Relaxed crystal structures

CaNd63 (Fm-3m), relaxed in r2SCAN:
{"group": "Fm-3m", "cell": {"a": 20.88}, "sites": [["Ca", "4a", 0, 0, 0], ["Nd", "4b", 0.5, 0.5, 0.5], ["Nd", "8c", 0.25, 0.25, 0.25], ["Nd", "24d", 0, 0.25, 0.25], ["Nd", "24e", 0.2492, 0, 0], ["Nd", "48h", 0, 0.1269, 0.1269], ["Nd", "48i", 0.5, 0.1248, 0.1248], ["Nd", "96k", 0.125, 0.125, 0.2498]]}

SrNd63 (Fm-3m), relaxed in r2SCAN:
{"group": "Fm-3m", "cell": {"a": 20.906}, "sites": [["Sr", "4a", 0, 0, 0], ["Nd", "4b", 0.5, 0.5, 0.5], ["Nd", "8c", 0.25, 0.25, 0.25], ["Nd", "24d", 0, 0.25, 0.25], ["Nd", "24e", 0.2487, 0, 0], ["Nd", "48h", 0, 0.1281, 0.1281], ["Nd", "48i", 0.5, 0.1249, 0.1249], ["Nd", "96k", 0.1251, 0.1251, 0.2501]]}

LaNd63 (Fm-3m), relaxed in r2SCAN:
{"group": "Fm-3m", "cell": {"a": 20.875}, "sites": [["La", "4a", 0, 0, 0], ["Nd", "4b", 0.5, 0.5, 0.5], ["Nd", "8c", 0.25, 0.25, 0.25], ["Nd", "24d", 0, 0.25, 0.25], ["Nd", "24e", 0.25, 0, 0], ["Nd", "48h", 0, 0.1253, 0.1253], ["Nd", "48i", 0.5, 0.125, 0.125], ["Nd", "96k", 0.125, 0.125, 0.2501]]}

Nd63Sc (Fm-3m), relaxed in r2SCAN:
{"group": "Fm-3m", "cell": {"a": 20.829}, "sites": [["Nd", "4a", 0, 0, 0], ["Nd", "8c", 0.25, 0.25, 0.25], ["Nd", "24d", 0, 0.25, 0.25], ["Nd", "24e", 0.2496, 0, 0], ["Nd", "48h", 0, 0.1249, 0.1249], ["Nd", "48i", 0.5, 0.1233, 0.1233], ["Nd", "96k", 0.1249, 0.1249, 0.2504], ["Sc", "4b", 0.5, 0.5, 0.5]]}

Nd63Hf (Fm-3m), relaxed in r2SCAN:
{"group": "Fm-3m", "cell": {"a": 20.802}, "sites": [["Nd", "4a", 0, 0, 0], ["Nd", "8c", 0.25, 0.25, 0.25], ["Nd", "24d", 0, 0.25, 0.25], ["Nd", "24e", 0.249, 0, 0], ["Nd", "48h", 0, 0.1249, 0.1249], ["Nd", "48i", 0.5, 0.1211, 0.1211], ["Nd", "96k", 0.1249, 0.1249, 0.2505], ["Hf", "4b", 0.5, 0.5, 0.5]]}

Nd63W (Fm-3m), relaxed in r2SCAN:
{"group": "Fm-3m", "cell": {"a": 20.74}, "sites": [["Nd", "4a", 0, 0, 0], ["Nd", "8c", 0.25, 0.25, 0.25], ["Nd", "24d", 0, 0.25, 0.25], ["Nd", "24e", 0.2479, 0, 0], ["Nd", "48h", 0, 0.1248, 0.1248], ["Nd", "48i", 0.5, 0.1174, 0.1174], ["Nd", "96k", 0.1248, 0.1248, 0.2509], ["W", "4b", 0.5, 0.5, 0.5]]}
